Relaxed structures: I4/mmm Mn2Au(001) on Fm-3m Ni(100)

1 cell of Mn2Au(001) on 2 of Ni(100), with [100] along [001]; the film is strained by +4.9% and +4.9% in the plane and −5.4% along its normal. The learned potential PET-MAD placed the film on the substrate, for up to three pairs of terminations. DFT then relaxed up to 6 Å on each side of the interface, with the rest of the substrate held and the rest of the film rigid, and the same atoms of each slab alone.

The interface (3 Au, 6 Mn and 14 Ni atoms), relaxed in r2SCAN+rVV10:
23
Lattice="2.4529 2.4529 0 -2.4529 2.4529 0 0 0 35.84" pbc="T T F"
Ni 0 0 6.637
Ni 0 2.453 6.637
Ni -1.226 1.226 8.372
Ni 1.226 1.226 8.372
Ni 0 0 10.106
Ni 0 2.453 10.106
Ni -1.226 1.226 11.841
Ni 1.226 1.226 11.841
Ni -2.451 2.453 13.572
Ni 0.001 2.453 13.572
Ni -1.224 1.227 15.279
Ni -1.224 3.68 15.318
Ni -2.449 2.453 17.03
Ni 0.004 2.454 17.03
Mn -1.22 1.228 18.676
Mn -1.218 3.681 19.739
Au -1.214 1.228 21.3
Mn -1.214 3.681 22.587
Mn -1.213 1.228 24.007
Au -1.213 3.682 25.356
Mn -1.213 1.228 26.705
Mn -1.213 3.682 28.005
Au -1.213 1.228 29.354

The strained slab of I4/mmm Mn2Au(001) alone (3 Au and 6 Mn atoms), relaxed in r2SCAN+rVV10:
9
Lattice="2.4529 2.4529 0 -2.4529 2.4529 0 0 0 24" pbc="T T F"
Mn -1.207 1.229 6.526
Mn -1.207 3.682 7.822
Au -1.207 1.229 9.255
Mn -1.207 3.682 10.584
Mn -1.207 1.229 11.976
Au -1.207 3.682 13.324
Mn -1.207 1.229 14.673
Mn -1.207 3.682 15.973
Au -1.207 1.229 17.322
